Relaxed structures from a DFT study of these cases, among others:
- a parallel bilayer of HfS2 on ZrS2 in AbC AbC stacking; sites lettered from the bottom, anions in capitals, strained to a common lattice
- a parallel bilayer of HfS2 on ZrS2 in AbC BcA stacking; sites lettered from the bottom, anions in capitals, strained to a common lattice
- a parallel bilayer of HfS2 on ZrS2 midway between AbC AbC and AbC BcA stacking; sites lettered from the bottom, anions in capitals, strained to a common lattice
- a parallel bilayer of HfS2 on ZrS2 in AbC CaB stacking; sites lettered from the bottom, anions in capitals, strained to a common lattice
- a parallel bilayer of HfS2 on ZrS2 sliding from AbC AbC to AbC BcA stacking; sites lettered from the bottom, anions in capitals, strained to a common lattice
- a parallel bilayer of HfS2 on ZrS2 with its upper layer shifted 1/6 of the cell's long diagonal from AbC CaB stacking; sites lettered from the bottom, anions in capitals, strained to a common lattice
- a parallel bilayer of HfS2 on ZrS2 with its upper layer shifted 5/12 of the cell's long diagonal from AbC CaB stacking; sites lettered from the bottom, anions in capitals, strained to a common lattice
- a parallel bilayer of HfS2 on ZrS2 with its upper layer shifted 7/12 of the cell's long diagonal from AbC CaB stacking; sites lettered from the bottom, anions in capitals, strained to a common lattice

They can include metastable forms, forms that only their symmetry keeps from distorting, and reference structures, such as a clean host or a free molecule. Many lattices were held, and may come from another functional.

A free-standing sheet (2 S and 1 Zr atoms), relaxed in r2SCAN+rVV10:
3
Lattice="3.1618 -1.8255 0 3.1618 1.8255 0 0 0 17" pbc="T T F"
S 0 0 7.046
Zr 2.108 0 8.5
S 4.216 0 9.954

A free-standing sheet (1 Hf and 2 S atoms), relaxed in r2SCAN+rVV10:
3
Lattice="3.1618 -1.8255 0 3.1618 1.8255 0 0 0 17" pbc="T T F"
S 0 0 7.072
Hf 2.108 0 8.5
S 4.216 0 9.928

A free-standing sheet (1 Hf, 4 S and 1 Zr atoms), relaxed in r2SCAN+rVV10:
6
Lattice="3.1618 -1.8255 0 3.1618 1.8255 0 0 0 23" pbc="T T F"
S 0 0 6.83
Zr 2.108 0 8.284
S 4.216 0 9.738
S 4.216 0 13.316
Hf 0 0 14.742
S 2.108 0 16.17

A free-standing sheet (1 Hf, 4 S and 1 Zr atoms), relaxed in r2SCAN+rVV10 with the layers' lateral shift held:
6
Lattice="3.1618 -1.8255 0 3.1618 1.8255 0 0 0 23" pbc="T T F"
S 0.001 0 6.948
Zr 2.11 0 8.402
S 4.212 0 9.856
S 5.273 0 13.198
Hf 1.052 0 14.625
S 3.161 0 16.052

A free-standing sheet (1 Hf, 4 S and 1 Zr atoms), relaxed in r2SCAN+rVV10:
6
Lattice="3.1618 -1.8255 0 3.1618 1.8255 0 0 0 23" pbc="T T F"
S 0 0 7.113
Zr 2.108 0 8.567
S 4.216 0 10.022
S 0 0 13.032
Hf 2.108 0 14.459
S 4.216 0 15.887

A free-standing sheet (1 Hf, 4 S and 1 Zr atoms), relaxed in r2SCAN+rVV10 with the layers' lateral shift held:
6
Lattice="3.1618 -1.8255 0 3.1618 1.8255 0 0 0 23" pbc="T T F"
S 6.322 0 7.079
Zr 2.107 0 8.533
S 4.217 0 9.987
S 0.525 0 13.066
Hf 2.635 0 14.494
S 4.744 0 15.921

A free-standing sheet (1 Hf, 4 S and 1 Zr atoms), relaxed in r2SCAN+rVV10 with the layers' lateral shift held:
6
Lattice="3.1618 -1.8255 0 3.1618 1.8255 0 0 0 23" pbc="T T F"
S 6.323 0 7.037
Zr 2.108 0 8.491
S 4.216 0 9.945
S 1.053 0 13.108
Hf 3.162 0 14.535
S 5.27 0 15.963

A free-standing sheet (1 Hf, 4 S and 1 Zr atoms), relaxed in r2SCAN+rVV10 with the layers' lateral shift held:
6
Lattice="3.1618 -1.8255 0 3.1618 1.8255 0 0 0 23" pbc="T T F"
S 0 0 7.034
Zr 2.109 0 8.488
S 4.215 0 9.942
S 1.581 0 13.111
Hf 3.688 0 14.538
S 5.797 0 15.966

A free-standing sheet (1 Hf, 4 S and 1 Zr atoms), relaxed in r2SCAN+rVV10:
6
Lattice="3.1618 -1.8255 0 3.1618 1.8255 0 0 0 23" pbc="T T F"
S 0 0 7.045
Zr 2.108 0 8.499
S 4.216 0 9.953
S 2.108 0 13.1
Hf 4.216 0 14.527
S 0 0 15.955

A free-standing sheet (1 Hf, 4 S and 1 Zr atoms), relaxed in r2SCAN+rVV10 with the layers' lateral shift held:
6
Lattice="3.1618 -1.8255 0 3.1618 1.8255 0 0 0 23" pbc="T T F"
S 0 0 6.935
Zr 2.105 0 8.389
S 4.219 0 9.843
S 3.159 0 13.211
Hf 5.272 0 14.638
S 1.055 0 16.065

A free-standing sheet (2 S and 1 Zr atoms), relaxed in rev-vdW-DF2:
3
Lattice="3.15 -1.8186 0 3.15 1.8186 0 0 0 17" pbc="T T F"
S 0 0 7.033
Zr 2.1 0 8.5
S 4.2 0 9.967

A free-standing sheet (1 Hf and 2 S atoms), relaxed in rev-vdW-DF2:
3
Lattice="3.15 -1.8186 0 3.15 1.8186 0 0 0 17" pbc="T T F"
S 0 0 7.055
Hf 2.1 0 8.5
S 4.2 0 9.945

A free-standing sheet (1 Hf, 4 S and 1 Zr atoms), relaxed in rev-vdW-DF2:
6
Lattice="3.15 -1.8186 0 3.15 1.8186 0 0 0 24" pbc="T T F"
S 0 0 7.353
Zr 2.1 0 8.82
S 4.2 0 10.287
S 4.2 0 13.757
Hf 0 0 15.201
S 2.1 0 16.646

A free-standing sheet (1 Hf, 4 S and 1 Zr atoms), relaxed in rev-vdW-DF2 with the layers' lateral shift held:
6
Lattice="3.15 -1.8186 0 3.15 1.8186 0 0 0 24" pbc="T T F"
S 0.001 0 7.462
Zr 2.103 0 8.929
S 4.196 0 10.396
S 5.254 0 13.647
Hf 1.047 0 15.092
S 3.149 0 16.537

A free-standing sheet (1 Hf, 4 S and 1 Zr atoms), relaxed in rev-vdW-DF2:
6
Lattice="3.15 -1.8186 0 3.15 1.8186 0 0 0 24" pbc="T T F"
S 0 0 7.623
Zr 2.1 0 9.09
S 4.2 0 10.559
S 0 0 13.485
Hf 2.1 0 14.932
S 4.2 0 16.377

A free-standing sheet (1 Hf, 4 S and 1 Zr atoms), relaxed in rev-vdW-DF2 with the layers' lateral shift held:
6
Lattice="3.15 -1.8186 0 3.15 1.8186 0 0 0 24" pbc="T T F"
S 6.299 0 7.588
Zr 2.1 0 9.055
S 4.202 0 10.524
S 0.523 0 13.521
Hf 2.625 0 14.967
S 4.726 0 16.412

A free-standing sheet (1 Hf, 4 S and 1 Zr atoms), relaxed in rev-vdW-DF2 with the layers' lateral shift held:
6
Lattice="3.15 -1.8186 0 3.15 1.8186 0 0 0 24" pbc="T T F"
S 6.299 0 7.544
Zr 2.1 0 9.011
S 4.201 0 10.479
S 1.049 0 13.565
Hf 3.15 0 15.011
S 5.251 0 16.455

A free-standing sheet (1 Hf, 4 S and 1 Zr atoms), relaxed in rev-vdW-DF2 with the layers' lateral shift held:
6
Lattice="3.15 -1.8186 0 3.15 1.8186 0 0 0 24" pbc="T T F"
S 0 0 7.536
Zr 2.101 0 9.003
S 4.199 0 10.471
S 1.576 0 13.573
Hf 3.674 0 15.018
S 5.775 0 16.463

A free-standing sheet (1 Hf, 4 S and 1 Zr atoms), relaxed in rev-vdW-DF2:
6
Lattice="3.15 -1.8186 0 3.15 1.8186 0 0 0 24" pbc="T T F"
S 0 0 7.547
Zr 2.1 0 9.014
S 4.2 0 10.482
S 2.1 0 13.562
Hf 4.2 0 15.008
S 0 0 16.453

A free-standing sheet (1 Hf, 4 S and 1 Zr atoms), relaxed in rev-vdW-DF2 with the layers' lateral shift held:
6
Lattice="3.15 -1.8186 0 3.15 1.8186 0 0 0 24" pbc="T T F"
S 0 0 7.446
Zr 2.097 0 8.913
S 4.203 0 10.38
S 3.147 0 13.664
Hf 5.252 0 15.109
S 1.05 0 16.554

A free-standing sheet (2 S and 1 Zr atoms), relaxed in optB86b-vdW:
3
Lattice="3.146 -1.8163 0 3.146 1.8163 0 0 0 17" pbc="T T F"
S 0 0 7.031
Zr 2.097 0 8.5
S 4.195 0 9.969

A free-standing sheet (1 Hf, 4 S and 1 Zr atoms), relaxed in optB86b-vdW:
6
Lattice="3.146 -1.8163 0 3.146 1.8163 0 0 0 24" pbc="T T F"
S 0 0 7.347
Zr 2.097 0 8.817
S 4.195 0 10.285
S 4.195 0 13.759
Hf 0 0 15.205
S 2.097 0 16.652

A free-standing sheet (1 Hf, 4 S and 1 Zr atoms), relaxed in optB86b-vdW with the layers' lateral shift held:
6
Lattice="3.146 -1.8163 0 3.146 1.8163 0 0 0 24" pbc="T T F"
S 0.001 0 7.455
Zr 2.1 0 8.925
S 4.191 0 10.394
S 5.247 0 13.65
Hf 1.046 0 15.097
S 3.145 0 16.544

A free-standing sheet (1 Hf, 4 S and 1 Zr atoms), relaxed in optB86b-vdW:
6
Lattice="3.146 -1.8163 0 3.146 1.8163 0 0 0 24" pbc="T T F"
S 0 0 7.615
Zr 2.097 0 9.084
S 4.195 0 10.555
S 0 0 13.489
Hf 2.097 0 14.938
S 4.195 0 16.385

A free-standing sheet (1 Hf, 4 S and 1 Zr atoms), relaxed in optB86b-vdW with the layers' lateral shift held:
6
Lattice="3.146 -1.8163 0 3.146 1.8163 0 0 0 24" pbc="T T F"
S 6.291 0 7.58
Zr 2.097 0 9.049
S 4.196 0 10.52
S 0.523 0 13.525
Hf 2.622 0 14.973
S 4.72 0 16.42

A free-standing sheet (1 Hf, 4 S and 1 Zr atoms), relaxed in optB86b-vdW with the layers' lateral shift held:
6
Lattice="3.146 -1.8163 0 3.146 1.8163 0 0 0 24" pbc="T T F"
S 6.291 0 7.537
Zr 2.097 0 9.006
S 4.195 0 10.476
S 1.048 0 13.568
Hf 3.146 0 15.016
S 5.244 0 16.462

A free-standing sheet (1 Hf, 4 S and 1 Zr atoms), relaxed in optB86b-vdW with the layers' lateral shift held:
6
Lattice="3.146 -1.8163 0 3.146 1.8163 0 0 0 24" pbc="T T F"
S 0 0 7.53
Zr 2.098 0 8.999
S 4.194 0 10.468
S 1.574 0 13.576
Hf 3.67 0 15.023
S 5.768 0 16.47

A free-standing sheet (1 Hf, 4 S and 1 Zr atoms), relaxed in optB86b-vdW:
6
Lattice="3.146 -1.8163 0 3.146 1.8163 0 0 0 24" pbc="T T F"
S 0 0 7.54
Zr 2.097 0 9.008
S 4.195 0 10.478
S 2.097 0 13.566
Hf 4.195 0 15.013
S 0 0 16.46

A free-standing sheet (1 Hf, 4 S and 1 Zr atoms), relaxed in optB86b-vdW with the layers' lateral shift held:
6
Lattice="3.146 -1.8163 0 3.146 1.8163 0 0 0 24" pbc="T T F"
S 0 0 7.439
Zr 2.095 0 8.908
S 4.198 0 10.377
S 3.143 0 13.667
Hf 5.246 0 15.113
S 1.049 0 16.56

A free-standing sheet (2 S and 1 Zr atoms), relaxed in LDA:
3
Lattice="3.1046 -1.7924 0 3.1046 1.7924 0 0 0 17" pbc="T T F"
S 0 0 7.044
Zr 2.07 0 8.5
S 4.139 0 9.956

A free-standing sheet (1 Hf and 2 S atoms), relaxed in LDA:
3
Lattice="3.1046 -1.7924 0 3.1046 1.7924 0 0 0 17" pbc="T T F"
S 0 0 7.067
Hf 2.07 0 8.5
S 4.139 0 9.933

A free-standing sheet (1 Hf, 4 S and 1 Zr atoms), relaxed in LDA:
6
Lattice="3.1046 -1.7924 0 3.1046 1.7924 0 0 0 23" pbc="T T F"
S 0 0 6.94
Zr 2.07 0 8.396
S 4.139 0 9.853
S 4.139 0 13.192
Hf 0 0 14.626
S 2.07 0 16.059

A free-standing sheet (1 Hf, 4 S and 1 Zr atoms), relaxed in LDA with the layers' lateral shift held:
6
Lattice="3.1046 -1.7924 0 3.1046 1.7924 0 0 0 23" pbc="T T F"
S 0 0 7.052
Zr 2.071 0 8.508
S 4.137 0 9.966
S 5.176 0 13.079
Hf 1.033 0 14.514
S 3.104 0 15.947

A free-standing sheet (1 Hf, 4 S and 1 Zr atoms), relaxed in LDA:
6
Lattice="3.1046 -1.7924 0 3.1046 1.7924 0 0 0 23" pbc="T T F"
S 0 0 7.22
Zr 2.07 0 8.675
S 4.139 0 10.137
S 0 0 12.908
Hf 2.07 0 14.347
S 4.139 0 15.779

A free-standing sheet (1 Hf, 4 S and 1 Zr atoms), relaxed in LDA with the layers' lateral shift held:
6
Lattice="3.1046 -1.7924 0 3.1046 1.7924 0 0 0 23" pbc="T T F"
S 6.208 0 7.183
Zr 2.07 0 8.639
S 4.141 0 10.099
S 0.516 0 12.946
Hf 2.587 0 14.383
S 4.658 0 15.816

A free-standing sheet (1 Hf, 4 S and 1 Zr atoms), relaxed in LDA with the layers' lateral shift held:
6
Lattice="3.1046 -1.7924 0 3.1046 1.7924 0 0 0 23" pbc="T T F"
S 6.208 0 7.13
Zr 2.07 0 8.585
S 4.14 0 10.045
S 1.034 0 13.001
Hf 3.104 0 14.437
S 5.175 0 15.87

A free-standing sheet (1 Hf, 4 S and 1 Zr atoms), relaxed in LDA with the layers' lateral shift held:
6
Lattice="3.1046 -1.7924 0 3.1046 1.7924 0 0 0 23" pbc="T T F"
S 0 0 7.116
Zr 2.07 0 8.572
S 4.139 0 10.03
S 1.552 0 13.015
Hf 3.622 0 14.451
S 5.692 0 15.883

A free-standing sheet (1 Hf, 4 S and 1 Zr atoms), relaxed in LDA:
6
Lattice="3.1046 -1.7924 0 3.1046 1.7924 0 0 0 23" pbc="T T F"
S 0 0 7.124
Zr 2.07 0 8.579
S 4.139 0 10.037
S 2.07 0 13.008
Hf 4.139 0 14.444
S 0 0 15.876

A free-standing sheet (1 Hf, 4 S and 1 Zr atoms), relaxed in LDA with the layers' lateral shift held:
6
Lattice="3.1046 -1.7924 0 3.1046 1.7924 0 0 0 23" pbc="T T F"
S 0 0 7.028
Zr 2.068 0 8.484
S 4.141 0 9.941
S 3.103 0 13.104
Hf 5.176 0 14.539
S 1.035 0 15.972

A free-standing sheet (1 Hf, 4 S and 1 Zr atoms), relaxed in r2SCAN+rVV10 with the layers' lateral shift held:
6
Lattice="3.1618 -1.8255 0 3.1618 1.8255 0 0 0 23" pbc="T T F"
S 3.161 1.824 6.999
Zr 2.108 -0.001 8.454
S 4.216 0.003 9.908
S 1.053 0.453 13.146
Hf 3.162 0.458 14.573
S 5.27 0.458 16.001
